Relaxed surfaces of Mg2SiO4 (Pnma)

Miller indices refer to the conventional cell with roughly a = 10.2 Å, b = 6.0 Å, c = 4.8 Å. A slab's termination, or an adsorbate's site, needn't be the most stable one. Unless it was free, the lattice is the bulk crystal's, which may come from another functional.

A (201) slab with SiO2 beyond the crystal's formula (Mg30O62Si16), relaxed in r2SCAN:
108
Lattice="5.9745 0 0 0 13.9295 0 0 0 28.7926" pbc="T T F"
O 1.28 11.926 7.353
Mg 1.381 13.776 7.827
O 1.37 9.084 7.854
O 5.479 0.532 7.973
O 2.631 1.628 8.21
Si 1.324 10.658 8.292
Si 4.073 0.783 8.687
O 3.24 13.311 8.898
O 3.073 6.501 9.034
O 5.857 6.475 9.057
Mg 0.056 8.491 9.224
Mg 2.782 8.495 9.194
O 0.482 3.418 9.286
O 5.963 10.643 9.318
Mg 4.266 11.665 9.29
Mg 1.524 5.27 9.422
O 2.641 10.607 9.355
Si 1.846 2.559 9.471
O 2.947 3.689 9.74
Si 4.46 6.493 9.882
O 4.415 1.269 10.242
O 4.429 8.128 10.373
Mg 4.754 3.363 10.49
O 1.533 1.372 10.596
O 1.443 8.523 10.697
Mg 5.917 0.19 11.032
Mg 2.968 13.897 10.958
Mg 1.463 10.607 11.135
O 4.521 12.526 11.14
O 4.524 5.463 11.157
O 1.482 5.833 11.367
O 1.436 12.642 11.51
Si 1.479 7.405 11.857
O 3.188 10.409 12.286
O 5.777 10.375 12.315
Si 4.498 11.389 12.301
O 5.751 3.189 12.408
Mg 4.473 8.585 12.425
O 3.126 3.225 12.554
Mg 3.002 5.292 12.591
Mg 5.959 5.349 12.649
O 0.176 7.461 12.845
O 2.797 7.46 12.827
Mg 1.499 2.122 12.85
O 0.198 0.348 13.037
O 2.787 0.299 13.008
Si 1.478 13.243 13.06
Si 4.469 3.242 13.456
O 4.487 12 13.829
O 4.52 4.824 13.961
O 1.478 5.273 14.119
Mg 4.465 0.095 14.205
O 1.491 12.12 14.218
Mg 0 10.687 14.396
Mg 2.987 10.687 14.396
Mg 1.509 7.35 14.587
O 4.483 9.254 14.575
O 4.496 2.172 14.673
O 1.454 2.621 14.831
O 1.487 9.375 14.963
Si 1.505 4.203 15.337
Si 4.496 8.132 15.733
O 3.187 7.146 15.785
O 5.776 7.097 15.755
Mg 4.475 5.323 15.942
O 5.799 13.913 15.948
O 3.177 13.915 15.966
Mg 0.015 2.096 16.144
Mg 2.973 2.153 16.201
O 2.849 4.22 16.239
O 0.224 4.256 16.385
Mg 1.502 12.79 16.368
Si 1.477 9.986 16.491
O 0.197 10.999 16.478
O 2.787 10.965 16.506
Si 4.496 0.04 16.936
O 4.539 8.732 17.282
O 4.492 1.612 17.426
O 1.451 1.982 17.635
O 1.453 8.849 17.653
Mg 4.511 10.768 17.657
Mg 0.057 7.255 17.761
Mg 3.006 7.477 17.834
O 4.532 12.851 18.095
O 4.442 6.072 18.197
Mg 1.221 4.082 18.302
O 1.546 13.246 18.419
O 1.56 6.176 18.55
Si 1.515 0.952 18.911
O 3.028 3.756 19.052
Si 4.128 4.886 19.322
Mg 4.45 2.175 19.371
O 3.333 10.767 19.437
O 5.493 4.026 19.507
Mg 1.708 9.709 19.503
O 0.011 10.731 19.475
Mg 3.193 12.88 19.599
Mg 5.919 12.884 19.569
O 0.118 0.97 19.736
O 2.901 0.944 19.759
O 2.735 8.063 19.894
Si 1.902 6.662 20.106
Si 4.651 10.717 20.501
O 3.343 5.817 20.583
O 0.495 6.913 20.819
O 4.605 12.29 20.938
Mg 4.593 7.598 20.966
O 4.694 9.448 21.439

A (201) slab with Mg2O2 beyond the crystal's formula (Mg26O50Si12), relaxed in r2SCAN:
88
Lattice="5.9745 0 0 0 13.9295 0 0 0 25.3185" pbc="T T F"
O 1.494 4.358 7.222
O 1.494 11.876 7.22
Mg 0.104 3.142 7.582
Mg 2.883 3.142 7.582
O 4.481 1.937 7.654
O 1.494 9.076 7.849
Mg 1.494 13.644 7.958
O 1.494 1.753 8.167
Si 1.494 10.663 8.234
Si 4.481 0.762 8.805
O 3.233 13.632 8.843
O 5.728 13.632 8.843
Mg 1.494 5.361 9.038
O 3.122 6.517 9.012
O 5.84 6.517 9.012
Mg 0.116 8.531 9.195
Mg 2.871 8.531 9.195
Mg 4.481 11.862 9.205
O 0.159 10.687 9.276
O 2.828 10.687 9.276
O 0.178 3.482 9.586
O 2.81 3.482 9.586
Si 1.494 2.527 9.674
Si 4.481 6.512 9.893
O 4.481 1.326 10.358
O 4.481 8.145 10.376
O 1.494 8.536 10.665
O 1.494 1.426 10.849
Mg 4.481 3.355 10.758
Mg 3.007 0.055 10.989
Mg 5.955 0.055 10.989
Mg 1.494 10.628 11.066
O 4.481 12.536 11.142
O 4.481 5.461 11.154
O 1.494 5.821 11.318
O 1.494 12.651 11.488
Si 1.494 7.386 11.805
O 3.178 10.399 12.26
O 5.784 10.399 12.26
Si 4.481 11.384 12.28
Mg 4.481 8.576 12.394
O 3.178 3.229 12.514
O 5.784 3.229 12.514
Mg 0 5.344 12.659
Mg 2.987 5.344 12.659
O 0.191 7.458 12.804
O 2.797 7.458 12.804
Mg 1.494 2.111 12.924
Si 1.494 13.233 13.039
O 0.19 0.288 13.058
O 2.797 0.288 13.058
Si 4.481 3.301 13.513
O 4.481 11.966 13.83
O 4.481 4.866 14
O 1.494 5.226 14.165
O 1.494 12.081 14.176
Mg 4.481 0.059 14.252
Mg 0.02 10.633 14.33
Mg 2.968 10.633 14.33
O 4.481 9.262 14.47
Mg 1.494 7.332 14.56
O 4.481 2.151 14.653
O 1.494 2.542 14.943
O 1.494 9.361 14.961
Si 1.494 4.175 15.425
Si 4.481 8.161 15.645
O 3.165 7.205 15.733
O 5.797 7.205 15.733
O 3.146 0 16.043
O 5.816 0 16.043
Mg 3.103 2.156 16.123
Mg 5.859 2.156 16.123
Mg 1.494 12.755 16.113
O 0.135 4.17 16.307
O 2.853 4.17 16.307
Mg 4.481 5.326 16.281
Si 1.494 9.925 16.513
O 0.246 10.984 16.476
O 2.741 10.984 16.476
Si 4.481 0.025 17.085
O 4.481 8.935 17.151
Mg 4.481 10.973 17.361
O 4.481 1.611 17.47
Mg 3.091 7.545 17.736
Mg 5.871 7.545 17.736
O 1.494 8.75 17.664
O 4.481 6.329 18.096
O 4.481 12.74 18.098

A (201) slab with Mg2O2 beyond the crystal's formula (Mg26O50Si12), relaxed in r2SCAN:
88
Lattice="5.9745 0 0 0 13.9295 0 0 0 25.9297" pbc="T T F"
O 4.481 7.379 6.91
O 1.494 1.137 7.556
Mg 3.187 6.309 7.639
Mg 5.775 6.309 7.639
O 4.481 4.815 7.879
Mg 1.494 2.94 8.198
O 1.494 5.142 8.165
O 1.494 12.278 8.208
Si 1.494 13.866 8.577
Si 4.481 3.832 9.107
O 3.197 2.825 9.205
O 5.765 2.825 9.205
O 3.083 9.755 9.391
O 5.879 9.755 9.391
Mg 4.481 1.088 9.555
Mg 0.121 11.761 9.553
Mg 2.866 11.761 9.553
O 0.163 13.877 9.634
O 2.824 13.877 9.634
Si 1.494 5.787 9.726
O 0.211 6.797 9.684
O 2.777 6.797 9.684
Mg 1.494 8.63 9.771
Si 4.481 9.743 10.206
O 4.481 4.542 10.61
O 4.481 11.364 10.73
O 1.494 4.675 10.907
Mg 4.481 6.599 10.889
O 1.494 11.775 11.057
Mg 2.99 3.283 11.245
Mg 5.972 3.283 11.245
Mg 1.494 13.861 11.408
O 4.481 1.818 11.471
O 4.481 8.673 11.454
O 1.494 9.099 11.715
O 1.494 1.951 11.781
Si 1.494 10.676 12.233
Si 4.481 0.683 12.615
O 3.188 13.607 12.627
O 5.774 13.607 12.627
O 3.166 6.47 12.72
O 5.795 6.47 12.72
Mg 4.481 11.816 12.76
Mg 0 8.586 12.965
Mg 2.987 8.586 12.965
Mg 1.494 5.356 13.169
O 0.179 10.702 13.209
O 2.808 10.702 13.209
Si 1.494 2.559 13.315
O 0.2 3.564 13.303
O 2.787 3.564 13.303
Si 4.481 6.496 13.696
O 4.481 1.291 14.148
O 4.481 8.073 14.214
O 1.494 1.424 14.459
Mg 4.481 3.311 14.522
O 1.494 8.498 14.476
Mg 0.002 13.889 14.684
Mg 2.985 13.889 14.684
O 4.481 5.397 14.872
Mg 1.494 10.573 15.04
O 4.481 12.496 15.023
O 1.494 5.808 15.2
O 1.494 12.63 15.32
Si 1.494 7.429 15.723
Mg 4.481 8.542 16.159
O 3.198 10.374 16.245
O 5.764 10.374 16.245
Si 4.481 11.385 16.203
O 3.151 3.295 16.295
O 5.811 3.295 16.295
Mg 1.494 2.154 16.374
Mg 3.109 5.411 16.377
Mg 5.853 5.411 16.377
O 0.096 7.417 16.538
O 2.891 7.417 16.538
O 0.209 0.417 16.724
O 2.778 0.417 16.724
Si 1.494 13.34 16.823
Si 4.481 3.305 17.352
Mg 4.481 0.302 17.732
O 4.481 4.894 17.722
O 4.481 12.029 17.765
O 1.494 12.356 18.05
Mg 0.2 10.863 18.291
Mg 2.787 10.863 18.291
O 4.481 2.105 18.374
O 1.494 9.792 19.02

A (201) slab with Mg2 beyond the crystal's formula (Mg26O48Si12), relaxed in r2SCAN:
86
Lattice="5.9745 0 0 0 13.9295 0 0 0 25.3185" pbc="T T F"
O 1.494 11.826 7.235
Mg 0.02 3.043 7.299
Mg 2.967 3.043 7.299
O 4.481 1.766 7.611
O 1.494 9.037 7.892
Mg 1.494 13.612 7.918
O 1.494 1.743 8.05
Si 1.494 10.628 8.259
Si 4.481 0.674 8.791
O 3.219 13.561 8.872
O 5.742 13.561 8.872
O 3.098 6.506 9.064
O 5.864 6.506 9.064
Mg 0.119 8.523 9.24
Mg 2.868 8.523 9.24
Mg 4.481 11.817 9.229
O 0.161 10.65 9.31
O 2.826 10.65 9.31
O 0.21 3.534 9.425
O 2.778 3.534 9.425
Mg 1.494 5.36 9.404
Si 1.494 2.521 9.526
Si 4.481 6.506 9.909
O 4.481 1.317 10.322
O 4.481 8.127 10.416
Mg 4.481 3.357 10.62
O 1.494 1.454 10.746
O 1.494 8.532 10.729
Mg 2.998 0.048 10.956
Mg 5.963 0.048 10.956
Mg 1.494 10.628 11.09
O 4.481 5.439 11.155
O 4.481 12.519 11.158
O 1.494 5.845 11.379
O 1.494 12.647 11.477
Si 1.494 7.419 11.896
O 3.182 10.381 12.297
O 5.78 10.381 12.297
Si 4.481 11.375 12.299
O 3.17 3.235 12.443
O 5.792 3.235 12.443
Mg 4.481 8.578 12.458
Mg 0 5.344 12.659
Mg 2.987 5.344 12.659
Mg 1.494 2.109 12.86
O 0.183 7.452 12.875
O 2.804 7.452 12.875
O 0.195 0.307 13.022
O 2.793 0.307 13.022
Si 1.494 13.241 13.019
Si 4.481 3.268 13.423
O 4.481 11.969 13.842
O 4.481 4.842 13.94
Mg 4.481 0.059 14.228
O 1.494 5.248 14.164
O 1.494 12.098 14.16
Mg 0.011 10.639 14.363
Mg 2.976 10.639 14.363
O 4.481 2.155 14.59
O 4.481 9.234 14.573
Mg 1.494 7.33 14.698
O 1.494 2.56 14.902
O 1.494 9.37 14.997
Si 1.494 4.181 15.41
Si 4.481 8.166 15.793
Mg 4.481 5.327 15.914
O 3.197 7.153 15.894
O 5.765 7.153 15.894
O 3.148 0.037 16.009
O 5.814 0.037 16.009
Mg 3.106 2.164 16.079
Mg 5.855 2.164 16.079
Mg 1.494 12.799 16.09
O 0.111 4.182 16.255
O 2.877 4.182 16.255
O 0.232 11.055 16.446
O 2.755 11.055 16.446
Si 1.494 10.013 16.527
Si 4.481 0.06 17.059
O 4.481 8.944 17.268
O 4.481 1.65 17.427
Mg 4.481 11.004 17.401
O 1.494 8.922 17.708
Mg 3.007 7.644 18.019
Mg 5.955 7.644 18.019
O 4.481 12.791 18.083

A (201) slab with Mg4O10 beyond the crystal's formula (Mg28O58Si12), relaxed in r2SCAN:
98
Lattice="5.9745 0 0 0 13.9295 0 0 0 27.5041" pbc="T T F"
O 1.495 8.719 7.182
O 2.464 9.536 7.194
O 4.472 7.705 7.978
O 1.484 1.235 8.304
O 1.517 7.78 8.256
Mg 4.262 9.556 8.436
Mg 3.128 6.485 8.606
Mg 5.851 6.508 8.565
O 4.492 5.039 8.737
O 4.438 11.49 8.809
O 1.48 12.371 8.876
Mg 1.487 3.018 8.999
O 1.493 5.147 9.067
Si 1.477 0.015 9.312
Si 4.479 3.945 9.902
O 3.205 2.923 9.953
O 5.748 2.919 9.962
O 5.744 9.606 10.098
Mg 2.965 11.834 10.115
Mg 5.945 11.818 10.072
O 3.112 9.615 10.16
Mg 4.462 1.141 10.283
O 0.153 0.018 10.362
O 2.79 0.025 10.377
Mg 1.448 8.553 10.521
Si 1.484 5.762 10.626
O 0.198 6.777 10.604
O 2.772 6.77 10.62
Si 4.452 9.741 11.106
O 4.471 4.556 11.445
O 4.464 11.312 11.575
O 1.468 11.737 11.678
O 1.478 4.657 11.801
Mg 4.469 6.558 11.827
Mg 2.986 3.27 12.057
Mg 5.95 3.266 12.058
Mg 1.473 13.839 12.125
O 4.466 1.825 12.226
O 4.463 8.654 12.312
O 1.458 9.084 12.439
O 1.479 1.949 12.589
Si 1.468 10.684 12.897
Si 4.465 0.689 13.376
O 3.167 13.62 13.377
O 5.765 13.621 13.377
Mg 4.461 11.838 13.532
O 3.162 6.456 13.588
O 5.756 6.462 13.597
Mg 2.959 8.581 13.743
Mg 5.946 8.591 13.761
O 0.175 10.716 13.916
O 2.769 10.709 13.907
Mg 1.473 5.333 13.972
Si 1.478 2.553 14.128
O 0.179 3.552 14.127
O 2.777 3.55 14.127
Si 4.455 6.488 14.607
O 4.466 1.294 14.915
O 4.445 8.088 15.065
O 1.475 8.518 15.192
O 1.478 1.417 15.278
Mg 4.461 3.332 15.379
Mg 2.962 13.906 15.446
Mg 5.973 13.902 15.447
Mg 1.481 10.614 15.677
O 4.465 12.515 15.703
O 4.456 5.434 15.826
O 1.477 5.86 15.929
O 1.484 12.616 16.059
Si 1.465 7.43 16.398
O 3.185 10.395 16.901
O 5.759 10.401 16.884
Si 4.472 11.41 16.878
Mg 4.435 8.619 16.983
O 3.14 3.224 17.143
O 5.777 3.217 17.127
Mg 1.474 2.101 17.221
O 0.125 7.557 17.344
Mg 5.952 5.337 17.389
Mg 2.958 5.353 17.432
O 2.757 7.565 17.406
O 2.761 0.323 17.542
O 0.217 0.319 17.551
Si 1.492 13.226 17.602
Si 4.464 3.227 18.192
O 4.481 12.025 18.437
Mg 4.474 0.224 18.505
O 4.467 4.801 18.628
O 1.451 5.681 18.695
O 1.504 12.133 18.767
Mg 0.141 10.687 18.898
Mg 2.864 10.664 18.94
Mg 1.275 7.616 19.068
O 4.471 2.007 19.2
O 4.504 9.391 19.248
O 1.485 9.467 19.526
O 5.451 7.635 20.31
O 4.482 8.453 20.322

A (201) slab with Mg4O10 beyond the crystal's formula (Mg28O58Si12, net moment 4 μB), relaxed in r2SCAN:
98
Lattice="5.9745 0 0 0 13.9295 0 0 0 27.5041" pbc="T T F"
O 2.384 9.607 7.239
O 1.429 8.773 7.252
O 4.476 7.66 7.948
O 1.494 1.227 8.312
O 1.516 7.792 8.341
Mg 4.226 9.462 8.419
Mg 3.12 6.478 8.574
Mg 5.852 6.511 8.569
O 4.49 5.024 8.738
O 4.468 11.458 8.806
O 1.499 12.362 8.895
Mg 1.489 3.014 9.006
O 1.491 5.132 9.082
Si 1.49 0.009 9.318
Si 4.48 3.941 9.904
O 3.207 2.915 9.967
O 5.749 2.91 9.972
O 5.726 9.653 10.078
Mg 0.02 11.832 10.128
O 3.114 9.649 10.152
Mg 2.947 11.842 10.164
Mg 4.473 1.152 10.296
O 0.16 0.012 10.37
O 2.808 0.018 10.385
Mg 1.441 8.551 10.477
Si 1.49 5.766 10.63
O 0.2 6.778 10.62
O 2.779 6.771 10.619
Si 4.448 9.755 11.107
O 4.476 4.554 11.449
O 4.464 11.333 11.565
O 1.471 11.742 11.693
O 1.483 4.664 11.813
Mg 4.471 6.557 11.811
Mg 2.991 3.274 12.056
Mg 5.955 3.271 12.057
Mg 1.479 13.854 12.137
O 4.471 1.828 12.235
O 4.464 8.667 12.308
O 1.456 9.084 12.423
O 1.484 1.953 12.587
Si 1.468 10.675 12.902
Si 4.47 0.687 13.378
O 3.171 13.618 13.377
O 5.769 13.62 13.377
Mg 4.462 11.839 13.546
O 3.161 6.464 13.589
O 5.759 6.472 13.6
Mg 2.959 8.58 13.742
Mg 5.946 8.592 13.762
O 0.174 10.708 13.915
O 2.772 10.7 13.904
Mg 1.475 5.332 13.958
Si 1.483 2.555 14.126
O 0.184 3.553 14.127
O 2.782 3.552 14.127
Si 4.455 6.497 14.602
O 4.471 1.29 14.917
O 4.443 8.088 15.081
O 1.477 8.505 15.196
O 1.484 1.415 15.269
Mg 4.467 3.318 15.367
Mg 0.003 13.898 15.448
Mg 2.968 13.901 15.447
Mg 1.483 10.615 15.693
O 4.47 12.508 15.691
O 4.458 5.43 15.811
O 1.477 5.839 15.939
O 1.489 12.618 16.055
Si 1.461 7.417 16.397
O 3.187 10.394 16.884
O 5.766 10.401 16.885
Si 4.477 11.406 16.874
Mg 4.428 8.621 17.027
O 3.147 3.231 17.134
O 5.795 3.224 17.119
Mg 1.486 2.091 17.208
Mg 5.934 5.33 17.34
Mg 3.007 5.339 17.376
O 0.127 7.523 17.352
O 2.739 7.519 17.426
O 0.22 0.328 17.537
O 2.762 0.333 17.532
Si 1.493 13.231 17.6
Si 4.477 3.234 18.186
O 4.478 12.039 18.422
Mg 4.476 0.228 18.498
O 4.486 4.809 18.609
O 1.48 5.714 18.698
O 1.503 12.147 18.766
Mg 0.132 10.694 18.93
Mg 2.865 10.66 18.935
Mg 1.239 7.71 19.085
O 4.481 2.015 19.192
O 4.504 9.379 19.163
O 1.488 9.512 19.556
O 5.371 7.565 20.265
O 4.416 8.399 20.252

A (201) slab with SiO4 beyond the crystal's formula (Mg22O48Si12, net moment 4 μB), relaxed in r2SCAN:
82
Lattice="5.9745 0 0 0 13.9295 0 0 0 25.3185" pbc="T T F"
O 1.494 11.808 7.227
O 4.481 1.62 7.492
O 1.494 9.022 7.888
Mg 1.494 13.62 7.864
O 1.494 1.696 8.068
Si 1.494 10.61 8.257
Si 4.481 0.626 8.792
O 3.21 13.537 8.859
O 5.752 13.537 8.859
O 3.094 6.495 9.06
O 5.868 6.495 9.06
Mg 0.12 8.504 9.241
Mg 2.867 8.504 9.241
Mg 4.481 11.789 9.236
O 0.162 10.64 9.3
O 2.826 10.64 9.3
Mg 1.494 5.335 9.42
Si 1.494 2.519 9.478
O 0.244 3.555 9.548
O 2.744 3.555 9.548
Si 4.481 6.494 9.902
O 4.481 1.309 10.29
O 4.481 8.118 10.41
Mg 4.481 3.355 10.609
O 1.494 1.44 10.723
O 1.494 8.534 10.724
Mg 0.004 0.057 10.951
Mg 2.984 0.057 10.951
Mg 1.494 10.621 11.098
O 4.481 12.521 11.149
O 4.481 5.439 11.157
O 1.494 5.849 11.381
O 1.494 12.638 11.48
Si 1.494 7.422 11.894
O 3.182 10.386 12.297
O 5.779 10.386 12.297
Si 4.481 11.382 12.298
O 3.17 3.228 12.451
O 5.792 3.228 12.451
Mg 4.481 8.573 12.48
Mg 0 5.344 12.659
Mg 2.987 5.344 12.659
Mg 1.494 2.115 12.839
O 0.183 7.459 12.867
O 2.805 7.459 12.867
O 0.195 0.301 13.022
O 2.792 0.301 13.022
Si 1.494 13.235 13.021
Si 4.481 3.265 13.424
O 4.481 11.979 13.839
O 4.481 4.838 13.937
Mg 4.481 0.067 14.22
O 1.494 5.248 14.162
O 1.494 12.096 14.169
Mg 2.991 10.63 14.368
Mg 5.971 10.63 14.368
O 4.481 2.153 14.595
O 4.481 9.247 14.595
Mg 1.494 7.332 14.71
O 1.494 2.569 14.909
O 1.494 9.378 15.028
Si 1.494 4.193 15.416
O 3.231 7.132 15.77
O 5.731 7.132 15.77
Si 4.481 8.169 15.84
Mg 4.481 5.352 15.898
O 3.149 0.047 16.018
O 5.813 0.047 16.018
Mg 3.107 2.183 16.078
Mg 5.855 2.183 16.078
Mg 1.494 12.828 16.083
O 0.107 4.192 16.258
O 2.88 4.192 16.258
Si 1.494 10.061 16.526
O 0.222 11.08 16.459
O 2.765 11.08 16.459
Si 4.481 0.077 17.061
O 4.481 8.991 17.25
O 4.481 1.665 17.431
Mg 4.481 10.997 17.455
O 1.494 9.067 17.827
O 4.481 12.808 18.092
